Relaxed surfaces of Er5Ru19P12 (P-62m)

Miller indices refer to the conventional cell with roughly a = 12.5 Å, c = 4.0 Å. A slab's termination, or an adsorbate's site, needn't be the most stable one. Unless it was free, the lattice is the bulk crystal's, which may come from another functional.

A (22-41) slab with O2H added as an adsorbate (20 Er, 1 H, 2 O, 48 P and 76 Ru atoms), relaxed in RPBE with the first 72 atoms held:
147
Lattice="14.8754 0 0 -1.0162 14.8406 0 0 0 24.4555" pbc="T T F"
P 13.66 9.699 6.604
P 8.743 14.29 6.604
P 11.814 4.201 6.679
Ru 7.241 4.833 6.677
Ru 4.327 7.554 6.677
P 3.384 12.073 6.679
Ru 2.039 2.184 6.768
P 8.813 6.695 6.842
P 6.078 9.25 6.842
Ru 10.24 1.894 6.957
Ru 1.19 10.346 6.957
Ru 7.734 0.476 7.088
Ru 13.966 5.106 7.076
Er 11.723 7.243 7.093
Ru -0.053 7.749 7.088
Er 6.426 12.19 7.093
Ru 4.14 14.283 7.076
Ru 13.027 2.363 7.173
Ru 13.859 11.946 7.25
Ru 1.468 13.158 7.173
Ru 10.971 14.643 7.25
Er 5.132 2.636 7.445
Er 2.279 5.3 7.445
P 8.189 2.875 7.545
P 2.309 8.366 7.545
Ru 8.862 9.489 7.522
Ru 11.512 10.306 7.526
Ru 9.496 12.189 7.526
Er 0.157 0.168 7.641
Ru 9.841 4.751 7.62
P 5.267 5.64 7.561
Ru 4.068 10.143 7.62
P 3.119 0.483 7.817
P 0.269 3.145 7.817
Ru 6.87 7.356 7.865
P 11.861 12.701 8.138
P 11.8 1.559 8.907
P 13.927 6.596 8.879
P 0.75 11.879 8.907
P 5.629 14.345 8.879
Ru 9.397 7.118 9.086
Ru 6.459 9.862 9.086
Ru 12.292 4.336 9.159
Ru 3.486 12.56 9.159
P 10.932 8.973 9.257
P 8.205 11.519 9.257
Ru 4.281 4.584 9.426
Er 13.859 9.531 9.426
Er 8.562 14.478 9.426
Ru 7.257 1.767 9.461
Ru 9.897 2.758 9.476
Ru 1.267 7.361 9.461
Ru 2.075 10.062 9.476
Ru 4.709 0.538 9.587
Ru 0.215 4.734 9.587
Ru 14.002 2.124 9.73
Ru 1.162 14.115 9.73
Er 7.296 4.889 9.753
Er 4.379 7.613 9.753
Er 2.238 2.397 10.004
Ru 10.924 11.697 9.96
Ru 13.659 12.616 9.959
Ru 11.654 14.489 9.959
P 10.365 5.17 10.056
Ru 12.038 7.061 10.075
P 7.398 7.922 10.073
P 4.45 10.694 10.056
Ru 6.222 12.492 10.075
P 5.258 2.693 10.335
P 2.328 5.429 10.335
Ru 8.99 9.626 10.336
P 0.169 0.181 10.632
P 8.796 1.829 11.329
P 1.225 8.901 11.328
P 13.924 3.861 11.405
P 2.892 14.143 11.383
Ru 6.671 0.01 11.615
Ru -0.439 6.646 11.61
Ru 11.49 9.399 11.57
Ru 8.586 12.107 11.571
P 13.034 11.28 11.717
P 10.359 13.777 11.711
Er 11.703 1.913 11.875
Ru 9.403 4.097 11.916
Ru 6.381 6.85 11.866
Ru 3.425 9.674 11.944
Er 1.106 11.805 11.905
Ru 12.051 5.036 11.987
Ru 4.216 12.367 11.974
Ru 6.833 2.82 12.072
Ru 2.358 7.009 12.06
Ru 4.351 1.527 12.203
Ru 1.228 4.454 12.216
Er 9.395 7.172 12.248
Er 6.505 9.874 12.253
Ru 1.929 0.047 12.409
Ru -0.072 1.946 12.435
Ru 13.045 13.982 12.45
Er 4.385 4.688 12.488
P 12.49 7.468 12.487
Ru 14.141 9.338 12.459
P 6.599 12.964 12.506
Ru 8.356 14.751 12.464
P 9.452 10.128 12.599
P 7.398 5.007 12.814
P 4.484 7.736 12.831
Ru 11.086 11.884 12.825
P 2.293 2.429 13.02
P 10.906 4.055 13.78
P 3.322 11.214 13.801
Ru 8.841 2.319 13.931
Ru 1.699 8.916 13.946
P 6.168 1.607 13.978
P 1.172 6.273 13.963
Ru 13.611 11.686 14.027
Ru 10.72 14.385 14.041
P 13.49 1.147 14.124
P 0.33 13.579 14.218
Er 3.202 14.157 14.282
Ru 11.649 6.364 14.374
Ru 14.059 7.422 14.35
Ru 5.546 12.074 14.4
Ru 6.445 14.553 14.352
Er 13.887 4.143 14.471
Ru 8.983 5.106 14.516
Ru 4.45 9.32 14.53
Ru 6.518 3.856 14.625
Ru 3.399 6.742 14.622
Ru 8.599 9.221 14.583
Er 11.576 9.437 14.565
Er 8.616 12.18 14.575
Ru 4.05 2.38 14.71
Ru 2.107 4.191 14.676
P 9.749 0.445 14.774
Ru 1.403 1.376 14.788
Er 6.5 6.969 14.782
P -0.24 9.741 14.765
Ru 1.364 11.62 14.891
Ru 11.557 2.205 14.989
P 9.643 7.241 15.136
P 6.546 10.107 15.141
P 11.647 12.463 15.078
Ru 13.281 14.197 15.221
P 4.432 4.731 15.308
O 12.879 3.231 16.242
H 11.71 4.721 16.713
O 12.241 4.106 17.275

A (22-41) slab with O2H added as an adsorbate (20 Er, 1 H, 2 O, 48 P and 76 Ru atoms), relaxed in RPBE with the first 72 atoms held:
147
Lattice="14.8754 0 0 -1.0162 14.8406 0 0 0 24.4555" pbc="T T F"
P 4.428 4.742 6.656
Ru 13.296 14.238 6.738
P 9.635 7.254 6.854
P 6.579 10.108 6.854
P 11.67 12.497 6.884
P 9.752 0.465 7.138
Ru 11.513 2.187 7.057
P -0.202 9.761 7.138
Ru 1.395 11.635 7.057
Ru 1.352 1.448 7.16
Ru 4.052 2.387 7.247
Ru 2.105 4.206 7.247
Er 6.509 6.97 7.188
Ru 6.506 3.861 7.337
Ru 3.408 6.754 7.337
Ru 8.994 5.103 7.449
Ru 8.636 9.248 7.443
Ru 4.477 9.321 7.449
Er 11.585 9.463 7.392
Er 8.65 12.205 7.392
Ru 11.658 6.362 7.572
Ru 14.091 7.427 7.57
Ru 5.551 12.065 7.572
Ru 6.447 14.566 7.57
P 13.528 1.269 7.733
Er 13.909 4.18 7.677
P 0.342 13.583 7.733
Er 3.22 14.162 7.677
Ru 13.64 11.715 7.916
Ru 10.756 14.409 7.916
P 6.176 1.612 7.99
Ru 8.779 2.337 7.976
P 1.186 6.272 7.99
Ru 1.732 8.919 7.976
P 10.953 4.093 8.17
P 3.336 11.207 8.17
P 2.291 2.453 8.922
P 7.398 4.985 9.153
P 4.468 7.721 9.153
Ru 11.13 11.918 9.153
P 12.506 7.462 9.433
Ru 14.178 9.353 9.414
P 9.539 10.214 9.416
P 6.59 12.986 9.433
Ru 8.362 14.784 9.414
Ru 1.941 0.068 9.529
Ru -0.065 1.941 9.529
Er 4.379 4.689 9.485
Ru 13.064 13.99 9.529
Er 9.437 7.181 9.735
Er 6.519 9.905 9.735
Ru 4.319 1.566 9.758
Ru 1.267 4.416 9.758
Ru 6.849 2.83 9.901
Ru 2.356 7.026 9.901
Ru 9.397 4.059 10.028
Ru 12.038 5.05 10.013
Ru 3.408 9.653 10.028
Ru 4.216 12.354 10.013
Er 11.719 1.929 10.063
Ru 6.422 6.876 10.063
Er 1.124 11.823 10.063
P 13.072 11.265 10.231
P 10.346 13.811 10.231
Ru 6.643 0.011 10.33
Ru -0.443 6.628 10.33
Ru 11.538 9.41 10.403
Ru 8.6 12.154 10.403
P 8.791 1.803 10.632
P 13.933 3.869 10.559
P 1.198 8.894 10.632
P 2.908 14.164 10.559
P 0.18 0.195 11.328
P 5.268 2.701 11.633
P 2.351 5.429 11.622
Ru 9.007 9.666 11.665
P 10.377 5.144 11.908
Ru 12.047 7.07 11.904
P 7.378 7.956 11.888
P 4.464 10.691 11.932
Ru 6.213 12.488 11.89
Er 2.278 2.428 12.027
Ru 10.94 11.702 11.99
Ru 13.676 12.632 11.983
Ru 11.66 14.509 11.982
Ru 14.054 2.139 12.214
Ru 1.174 14.172 12.21
Er 7.337 4.847 12.279
Er 4.357 7.656 12.265
Ru 4.738 0.528 12.374
Ru 0.22 4.747 12.367
Ru 2.037 10.079 12.429
Ru 7.281 1.734 12.49
Ru 9.91 2.756 12.451
Ru 4.356 4.652 12.511
Ru 1.255 7.375 12.487
Er 13.862 9.583 12.53
Er 8.611 14.476 12.531
P 10.937 8.97 12.706
P 8.178 11.558 12.733
Ru 12.324 4.304 12.842
Ru 9.395 7.105 12.807
Ru 3.438 12.58 12.831
P 11.836 1.586 13.042
Ru 6.512 9.9 12.95
P 0.766 11.921 13.036
P 13.942 6.612 13.088
P 5.65 14.305 13.128
P 11.888 12.698 13.8
P 3.15 0.514 14.147
P 0.296 3.164 14.145
Ru 6.891 7.357 14.108
Er 0.19 0.205 14.308
Ru 9.869 4.758 14.334
Ru 4.017 10.139 14.303
P 8.218 2.854 14.41
P 5.313 5.628 14.421
P 2.289 8.38 14.414
Ru 9.124 9.328 14.426
Ru 11.583 10.324 14.43
Ru 9.543 12.181 14.419
Er 5.172 2.646 14.517
Er 2.304 5.301 14.495
Ru 13.877 12.011 14.724
Ru 11.035 14.636 14.699
Ru 13.064 2.365 14.79
Ru 1.458 13.205 14.781
Ru 7.768 0.48 14.868
Ru 13.993 5.116 14.89
Er 11.738 7.233 14.864
Ru -0.033 7.767 14.876
Ru 4.141 14.29 14.893
Ru 10.288 1.882 14.974
Ru 1.184 10.39 14.976
P 8.858 6.727 15.081
P 5.949 9.197 15.111
Ru 2.073 2.218 15.198
P 11.842 4.204 15.285
Ru 7.294 4.825 15.295
Ru 4.299 7.52 15.279
P 13.706 9.735 15.348
P 3.344 12.072 15.26
Er 6.49 12.155 15.325
P 8.81 14.323 15.342
O 7.475 11.745 17.402
O 6.092 12.335 17.402
H 8.011 12.495 17.731

A (22-41) slab (20 Er, 48 P and 76 Ru atoms), relaxed in r2SCAN with the first 67 atoms held:
144
Lattice="14.7136 0 0 -0.9947 14.6799 0 0 0 24.3622" pbc="T T F"
Ru 9.305 7.042 10.31
Ru 6.396 9.76 10.31
Ru 12.171 4.29 10.378
Ru 3.458 12.433 10.378
P 10.821 8.878 10.481
P 8.126 11.397 10.481
Ru 4.241 4.538 10.645
Er 13.719 9.432 10.645
Er 8.483 14.325 10.645
Ru 7.184 1.754 10.677
Ru 9.799 2.731 10.692
Ru 1.264 7.286 10.677
Ru 2.063 9.961 10.692
Ru 4.659 0.542 10.802
Ru 0.226 4.685 10.802
Ru 13.857 2.102 10.948
Ru 1.16 13.967 10.948
Er 7.222 4.841 10.97
Er 4.341 7.533 10.97
Er 2.221 2.376 11.215
Ru 10.814 11.572 11.179
Ru 13.521 12.483 11.176
Ru 11.54 14.334 11.176
P 10.264 5.117 11.266
Ru 11.919 6.986 11.286
P 7.327 7.84 11.286
P 4.411 10.587 11.266
Ru 6.164 12.364 11.286
P 5.206 2.67 11.544
P 2.312 5.375 11.544
Ru 8.9 9.524 11.55
P 0.17 0.181 11.842
P 8.701 1.792 12.52
P 1.199 8.802 12.52
P 13.792 3.831 12.593
P 2.89 14.02 12.593
Ru 6.573 0.023 12.818
Ru -0.422 6.559 12.818
Ru 11.426 9.311 12.75
Ru 8.517 12.029 12.75
P 12.942 11.147 12.922
P 10.246 13.666 12.922
Er 11.598 1.914 13.085
Ru 9.305 4.023 13.117
Ru 11.919 5.001 13.133
Ru 6.362 6.808 13.085
Ru 3.385 9.556 13.117
Er 1.126 11.701 13.085
Ru 4.183 12.23 13.133
Ru 6.779 2.811 13.242
Ru 2.346 6.954 13.242
Ru 4.276 1.557 13.388
Ru 1.264 4.371 13.388
Er 9.343 7.11 13.41
Er 6.462 9.802 13.41
Ru 1.923 0.072 13.616
Ru -0.058 1.924 13.616
Ru 12.935 13.841 13.619
Er 4.341 4.646 13.655
P 12.385 7.386 13.707
Ru 14.04 9.255 13.726
P 9.448 10.109 13.726
P 6.532 12.856 13.707
Ru 8.285 14.634 13.726
P 7.327 4.939 13.984
P 4.432 7.644 13.984
Ru 11.021 11.793 13.991
P 11.697 4.152 7.936
Ru 7.173 4.78 7.928
Ru 4.284 7.48 7.928
P 13.518 9.605 7.858
P 3.352 11.951 7.936
P 8.669 14.137 7.858
Ru 2.015 2.156 8.01
P 8.724 6.625 8.097
P 6.02 9.152 8.097
Ru 10.151 1.856 8.204
Ru 1.165 10.254 8.204
Ru 7.656 0.468 8.33
Ru 13.822 5.055 8.316
Er 11.604 7.17 8.336
Ru -0.051 7.67 8.33
Er 6.37 12.062 8.336
Ru 4.109 14.132 8.316
Ru 12.903 2.335 8.412
Ru 1.457 13.031 8.412
Ru 13.703 11.846 8.476
Ru 10.893 14.473 8.476
Er 5.084 2.615 8.684
Er 2.265 5.249 8.684
P 8.116 2.839 8.786
P 5.216 5.582 8.799
P 2.284 8.29 8.786
Ru 8.77 9.384 8.763
Ru 11.393 10.198 8.769
Ru 9.404 12.056 8.769
Er 0.169 0.181 8.88
Ru 9.743 4.698 8.856
Ru 4.029 10.038 8.856
P 3.091 0.488 9.058
P 0.278 3.117 9.058
Ru 6.8 7.276 9.103
P 11.739 12.562 9.385
P 11.681 1.54 10.125
P 13.787 6.527 10.1
P 0.747 11.758 10.125
P 5.58 14.197 10.1
P 2.269 2.428 14.224
P 10.845 4.055 14.95
P 3.313 11.095 14.95
P 6.112 1.604 15.131
Ru 8.689 2.326 15.148
P 1.188 6.206 15.131
Ru 1.733 8.827 15.148
Ru 13.507 11.593 15.212
Ru 10.654 14.26 15.212
P 13.395 1.257 15.39
P 0.348 13.449 15.39
Er 13.774 4.133 15.455
Ru 13.952 7.352 15.548
Er 3.193 14.022 15.455
Ru 6.392 14.417 15.548
Ru 11.556 6.296 15.551
Ru 5.5 11.955 15.551
Ru 8.909 5.056 15.67
Ru 4.442 9.231 15.67
Ru 8.559 9.159 15.682
Er 11.475 9.373 15.729
Er 8.576 12.082 15.729
Ru 6.447 3.828 15.782
Ru 3.384 6.691 15.782
Ru 4.013 2.366 15.873
Ru 2.09 4.164 15.873
Er 6.45 6.901 15.929
P 9.649 0.471 15.972
Ru 1.344 1.438 15.968
P -0.182 9.659 15.972
Ru 11.398 2.17 16.056
Ru 1.395 11.518 16.056
P 11.552 12.361 16.233
P 9.55 7.183 16.251
P 6.521 10.014 16.251
Ru 13.161 14.083 16.383
P 4.393 4.7 16.454

A (22-41) slab (20 Er, 48 P and 76 Ru atoms), relaxed in r2SCAN with the first 72 atoms held:
144
Lattice="14.7136 0 0 -0.9947 14.6799 0 0 0 24.3622" pbc="T T F"
P 13.518 9.605 6.608
P 8.669 14.137 6.608
P 11.697 4.152 6.686
Ru 7.173 4.78 6.678
Ru 4.284 7.48 6.678
P 3.352 11.951 6.686
Ru 2.015 2.156 6.76
P 8.724 6.625 6.847
P 6.02 9.152 6.847
Ru 10.151 1.856 6.954
Ru 1.165 10.254 6.954
Ru 7.656 0.468 7.08
Ru 13.822 5.055 7.066
Er 11.604 7.17 7.086
Ru -0.051 7.67 7.08
Er 6.37 12.062 7.086
Ru 4.109 14.132 7.066
Ru 12.903 2.335 7.162
Ru 13.703 11.846 7.226
Ru 1.457 13.031 7.162
Ru 10.893 14.473 7.226
Er 5.084 2.615 7.434
Er 2.265 5.249 7.434
P 8.116 2.839 7.536
P 5.216 5.582 7.549
P 2.284 8.29 7.536
Ru 8.77 9.384 7.513
Ru 11.393 10.198 7.519
Ru 9.404 12.056 7.519
Er 0.169 0.181 7.63
Ru 9.743 4.698 7.606
Ru 4.029 10.038 7.606
P 3.091 0.488 7.808
P 0.278 3.117 7.808
Ru 6.8 7.276 7.853
P 11.739 12.562 8.135
P 13.787 6.527 8.85
P 5.58 14.197 8.85
P 11.681 1.54 8.875
P 0.747 11.758 8.875
Ru 12.171 4.29 9.128
Ru 9.305 7.042 9.06
Ru 6.396 9.76 9.06
Ru 3.458 12.433 9.128
P 10.821 8.878 9.231
P 8.126 11.397 9.231
Ru 7.184 1.754 9.427
Ru 9.799 2.731 9.442
Ru 4.241 4.538 9.395
Ru 1.264 7.286 9.427
Er 13.719 9.432 9.395
Ru 2.063 9.961 9.442
Er 8.483 14.325 9.395
Ru 4.659 0.542 9.552
Ru 0.226 4.685 9.552
Ru 13.857 2.102 9.698
Er 7.222 4.841 9.72
Er 4.341 7.533 9.72
Ru 1.16 13.967 9.698
Ru 10.814 11.572 9.929
Ru 13.521 12.483 9.926
Ru 11.54 14.334 9.926
Er 2.221 2.376 9.965
P 10.264 5.117 10.016
Ru 11.919 6.986 10.036
P 7.327 7.84 10.036
P 4.411 10.587 10.016
Ru 6.164 12.364 10.036
P 5.206 2.67 10.294
P 2.312 5.375 10.294
Ru 8.9 9.524 10.3
P 0.17 0.181 10.592
P 8.707 1.821 11.273
P 13.781 3.81 11.336
P 1.228 8.81 11.273
P 2.87 14.007 11.336
Ru 11.377 9.294 11.519
Ru 8.504 11.98 11.519
Ru 6.595 0.025 11.558
Ru -0.421 6.581 11.558
P 12.906 11.16 11.662
P 10.262 13.631 11.662
Er 11.583 1.893 11.847
Ru 6.333 6.776 11.817
Er 1.106 11.684 11.847
Ru 9.325 4.044 11.885
Ru 11.939 5 11.915
Ru 3.404 9.577 11.885
Ru 4.181 12.25 11.915
Ru 6.762 2.814 12.004
Ru 2.35 6.937 12.004
Ru 4.31 1.523 12.149
Ru 1.228 4.403 12.149
Er 9.307 7.09 12.186
Er 6.445 9.765 12.186
Ru 1.91 0.056 12.361
Ru -0.073 1.91 12.361
Er 4.351 4.656 12.429
P 12.363 7.389 12.435
Ru 14.006 9.241 12.398
P 6.536 12.834 12.435
Ru 12.921 13.826 12.391
Ru 8.273 14.598 12.398
P 9.363 10.019 12.535
P 7.344 4.959 12.765
P 4.451 7.662 12.765
Ru 10.981 11.75 12.76
P 2.26 2.418 12.959
P 10.859 4.045 13.717
P 3.302 11.107 13.717
P 6.112 1.6 13.887
Ru 8.692 2.299 13.867
P 1.183 6.207 13.887
Ru 1.706 8.828 13.867
Ru 13.484 11.573 13.953
Ru 10.635 14.236 13.953
P 13.385 1.236 14.138
P 0.328 13.438 14.138
Er 13.774 4.109 14.213
Er 3.168 14.02 14.213
Ru 11.563 6.297 14.313
Ru 13.934 7.351 14.267
Ru 5.501 11.963 14.313
Ru 6.392 14.4 14.267
Ru 8.917 5.032 14.446
Ru 4.418 9.237 14.446
Ru 6.447 3.824 14.542
Ru 3.38 6.69 14.542
Ru 8.527 9.125 14.499
Er 11.462 9.346 14.476
Er 8.549 12.067 14.476
Ru 4.005 2.364 14.612
Ru 2.088 4.155 14.612
P 9.635 0.438 14.672
Ru 1.336 1.43 14.71
Er 6.445 6.896 14.7
P -0.214 9.643 14.672
Ru 11.385 2.143 14.805
Ru 1.368 11.504 14.805
P 9.551 7.158 15.035
P 6.496 10.013 15.035
P 11.532 12.34 14.982
Ru 13.141 14.061 15.139
P 4.388 4.695 15.218

A (22-41) slab (20 Er, 48 P and 76 Ru atoms), relaxed in r2SCAN with the first 72 atoms held:
144
Lattice="14.7136 0 0 -0.9947 14.6799 0 0 0 24.3622" pbc="T T F"
P 4.393 4.7 6.658
Ru 13.161 14.083 6.73
P 9.55 7.183 6.861
P 6.521 10.014 6.861
P 11.552 12.361 6.879
P 9.649 0.471 7.14
Ru 1.344 1.438 7.144
Ru 11.398 2.17 7.056
P -0.182 9.659 7.14
Ru 1.395 11.518 7.056
Ru 4.013 2.366 7.239
Ru 2.09 4.164 7.239
Er 6.45 6.901 7.183
Ru 6.447 3.828 7.331
Ru 3.384 6.691 7.331
Ru 8.909 5.056 7.442
Ru 4.442 9.231 7.442
Ru 8.559 9.159 7.43
Er 11.475 9.373 7.383
Er 8.576 12.082 7.383
Ru 11.556 6.296 7.562
Ru 13.952 7.352 7.564
Ru 5.5 11.955 7.562
Ru 6.392 14.417 7.564
P 13.395 1.257 7.722
Er 13.774 4.133 7.657
P 0.348 13.449 7.722
Er 3.193 14.022 7.657
Ru 13.507 11.593 7.9
Ru 10.654 14.26 7.9
P 6.112 1.604 7.981
Ru 8.689 2.326 7.965
P 1.188 6.206 7.981
Ru 1.733 8.827 7.965
P 10.845 4.055 8.162
P 3.313 11.095 8.162
P 2.269 2.428 8.888
P 7.327 4.939 9.128
P 4.432 7.644 9.128
Ru 11.021 11.793 9.122
P 12.385 7.386 9.406
Ru 14.04 9.255 9.386
P 9.448 10.109 9.386
P 6.532 12.856 9.406
Ru 8.285 14.634 9.386
Ru 1.923 0.072 9.496
Ru -0.058 1.924 9.496
Er 4.341 4.646 9.457
Ru 12.935 13.841 9.493
Ru 4.276 1.557 9.724
Ru 1.264 4.371 9.724
Er 9.343 7.11 9.702
Er 6.462 9.802 9.702
Ru 6.779 2.811 9.87
Ru 2.346 6.954 9.87
Er 11.598 1.914 10.027
Ru 9.305 4.023 9.995
Ru 11.919 5.001 9.98
Ru 6.362 6.808 10.027
Ru 3.385 9.556 9.995
Er 1.126 11.701 10.027
Ru 4.183 12.23 9.98
P 12.942 11.147 10.191
P 10.246 13.666 10.191
Ru 6.573 0.023 10.294
Ru -0.422 6.559 10.294
Ru 11.426 9.311 10.362
Ru 8.517 12.029 10.362
P 13.792 3.831 10.52
P 2.89 14.02 10.52
P 8.701 1.792 10.592
P 1.199 8.802 10.592
P 0.181 0.194 11.279
P 5.209 2.688 11.575
P 2.329 5.379 11.575
Ru 8.927 9.553 11.608
Ru 11.931 6.987 11.847
P 7.331 7.844 11.825
Ru 6.164 12.376 11.847
P 10.266 5.108 11.865
P 4.403 10.588 11.865
Ru 10.82 11.578 11.932
Ru 13.536 12.49 11.928
Ru 11.546 14.349 11.928
Er 2.252 2.41 11.964
Ru 13.908 2.115 12.157
Er 7.267 4.808 12.214
Er 4.306 7.576 12.214
Ru 1.17 14.019 12.157
Ru 4.675 0.543 12.314
Ru 0.226 4.701 12.314
Ru 7.203 1.735 12.432
Ru 9.816 2.715 12.387
Ru 1.244 7.303 12.432
Ru 2.046 9.977 12.387
Ru 4.312 4.614 12.452
Er 13.722 9.484 12.469
Er 8.534 14.332 12.469
P 10.845 8.869 12.634
P 8.116 11.42 12.634
Ru 12.199 4.254 12.779
Ru 9.323 7.069 12.801
Ru 6.422 9.78 12.801
Ru 3.42 12.459 12.779
P 11.713 1.561 12.983
P 13.793 6.542 13.034
P 0.766 11.792 12.983
P 5.595 14.204 13.034
P 11.745 12.568 13.72
Ru 6.816 7.294 14.015
P 3.108 0.51 14.065
P 0.299 3.135 14.065
Er 0.185 0.198 14.233
P 8.129 2.833 14.332
Ru 9.757 4.696 14.251
P 5.235 5.601 14.343
P 2.277 8.302 14.332
Ru 4.026 10.052 14.251
Ru 11.395 10.203 14.346
Ru 9.409 12.059 14.346
Er 5.099 2.638 14.427
Er 2.287 5.266 14.427
Ru 8.777 9.391 14.378
Ru 13.703 11.866 14.634
Ru 10.913 14.474 14.634
Ru 12.932 2.334 14.708
Ru 1.454 13.06 14.708
Ru 7.674 0.478 14.794
Ru 13.839 5.061 14.813
Er 11.613 7.179 14.792
Ru -0.042 7.689 14.794
Er 6.377 12.072 14.792
Ru 4.113 14.15 14.813
Ru 10.175 1.856 14.89
Ru 1.163 10.277 14.89
P 8.743 6.629 15.009
P 6.023 9.171 15.009
Ru 2.04 2.183 15.114
P 11.713 4.149 15.183
Ru 7.197 4.788 15.193
Ru 4.291 7.505 15.193
P 3.347 11.967 15.183
P 13.521 9.622 15.254
P 8.686 14.141 15.254

A (22-41) slab with H2O added as an adsorbate (20 Er, 2 H, 1 O, 48 P and 76 Ru atoms), relaxed in r2SCAN with the first 72 atoms held:
147
Lattice="14.7136 0 0 -0.9947 14.6799 0 0 0 24.3622" pbc="T T F"
P 4.393 4.7 6.658
Ru 13.161 14.083 6.73
P 9.55 7.183 6.861
P 6.521 10.014 6.861
P 11.552 12.361 6.879
P 9.649 0.471 7.14
Ru 1.344 1.438 7.144
Ru 11.398 2.17 7.056
P -0.182 9.659 7.14
Ru 1.395 11.518 7.056
Ru 4.013 2.366 7.239
Ru 2.09 4.164 7.239
Er 6.45 6.901 7.183
Ru 6.447 3.828 7.331
Ru 3.384 6.691 7.331
Ru 8.909 5.056 7.442
Ru 4.442 9.231 7.442
Ru 8.559 9.159 7.43
Er 11.475 9.373 7.383
Er 8.576 12.082 7.383
Ru 11.556 6.296 7.562
Ru 13.952 7.352 7.564
Ru 5.5 11.955 7.562
Ru 6.392 14.417 7.564
P 13.395 1.257 7.722
Er 13.774 4.133 7.657
P 0.348 13.449 7.722
Er 3.193 14.022 7.657
Ru 13.507 11.593 7.9
Ru 10.654 14.26 7.9
P 6.112 1.604 7.981
Ru 8.689 2.326 7.965
P 1.188 6.206 7.981
Ru 1.733 8.827 7.965
P 10.845 4.055 8.162
P 3.313 11.095 8.162
P 2.269 2.428 8.888
P 7.327 4.939 9.128
P 4.432 7.644 9.128
Ru 11.021 11.793 9.122
P 12.385 7.386 9.406
Ru 14.04 9.255 9.386
P 9.448 10.109 9.386
P 6.532 12.856 9.406
Ru 8.285 14.634 9.386
Ru 1.923 0.072 9.496
Ru -0.058 1.924 9.496
Er 4.341 4.646 9.457
Ru 12.935 13.841 9.493
Ru 4.276 1.557 9.724
Ru 1.264 4.371 9.724
Er 9.343 7.11 9.702
Er 6.462 9.802 9.702
Ru 6.779 2.811 9.87
Ru 2.346 6.954 9.87
Er 11.598 1.914 10.027
Ru 9.305 4.023 9.995
Ru 11.919 5.001 9.98
Ru 6.362 6.808 10.027
Ru 3.385 9.556 9.995
Er 1.126 11.701 10.027
Ru 4.183 12.23 9.98
P 12.942 11.147 10.191
P 10.246 13.666 10.191
Ru 6.573 0.023 10.294
Ru -0.422 6.559 10.294
Ru 11.426 9.311 10.362
Ru 8.517 12.029 10.362
P 13.792 3.831 10.52
P 2.89 14.02 10.52
P 8.701 1.792 10.592
P 1.199 8.802 10.592
P 0.182 0.195 11.278
P 5.213 2.682 11.578
P 2.33 5.377 11.573
Ru 8.921 9.557 11.608
Ru 11.931 6.991 11.848
P 7.321 7.855 11.827
Ru 6.161 12.371 11.832
P 10.272 5.098 11.86
P 4.413 10.584 11.873
Ru 10.826 11.574 11.929
Ru 13.536 12.494 11.927
Ru 11.545 14.35 11.927
Er 2.255 2.41 11.964
Ru 13.908 2.115 12.157
Er 7.268 4.803 12.215
Er 4.309 7.578 12.211
Ru 1.172 14.02 12.155
Ru 4.68 0.539 12.316
Ru 0.227 4.7 12.313
Ru 7.205 1.728 12.432
Ru 9.815 2.723 12.39
Ru 4.315 4.613 12.443
Ru 1.246 7.303 12.43
Ru 2.035 9.98 12.379
Er 13.722 9.484 12.469
Er 8.534 14.33 12.472
P 10.834 8.871 12.636
P 8.103 11.429 12.646
Ru 12.203 4.257 12.781
Ru 9.315 7.049 12.77
Ru 6.435 9.789 12.841
Ru 3.422 12.456 12.778
P 11.714 1.562 12.983
P 13.797 6.543 13.031
P 0.765 11.796 12.982
P 5.596 14.185 13.04
P 11.756 12.562 13.716
Ru 6.82 7.285 14.017
P 3.112 0.514 14.065
P 0.3 3.135 14.065
Er 0.19 0.205 14.228
Ru 4.004 10.044 14.247
P 8.135 2.829 14.329
Ru 9.763 4.704 14.255
P 5.248 5.587 14.335
P 2.27 8.298 14.334
Ru 11.424 10.207 14.346
Ru 9.426 12.047 14.337
Er 5.109 2.634 14.429
Er 2.288 5.257 14.419
Ru 8.909 9.301 14.369
Ru 13.713 11.883 14.642
Ru 10.926 14.466 14.632
Ru 12.933 2.336 14.708
Ru 1.455 13.068 14.705
Ru 7.682 0.469 14.788
Ru 13.844 5.062 14.812
Er 11.615 7.173 14.783
Ru -0.038 7.689 14.793
Ru 4.112 14.146 14.813
Ru 10.18 1.847 14.887
Ru 1.163 10.283 14.887
Er 6.367 12.064 14.898
P 8.757 6.653 14.999
P 5.964 9.134 15.017
Ru 2.048 2.191 15.111
P 11.718 4.155 15.185
Ru 7.211 4.785 15.194
Ru 4.276 7.475 15.187
P 3.337 11.962 15.183
P 13.539 9.629 15.255
P 8.702 14.14 15.257
O 6.974 11.696 17.147
H 7.232 10.775 17.286
H 7.74 12.237 17.383
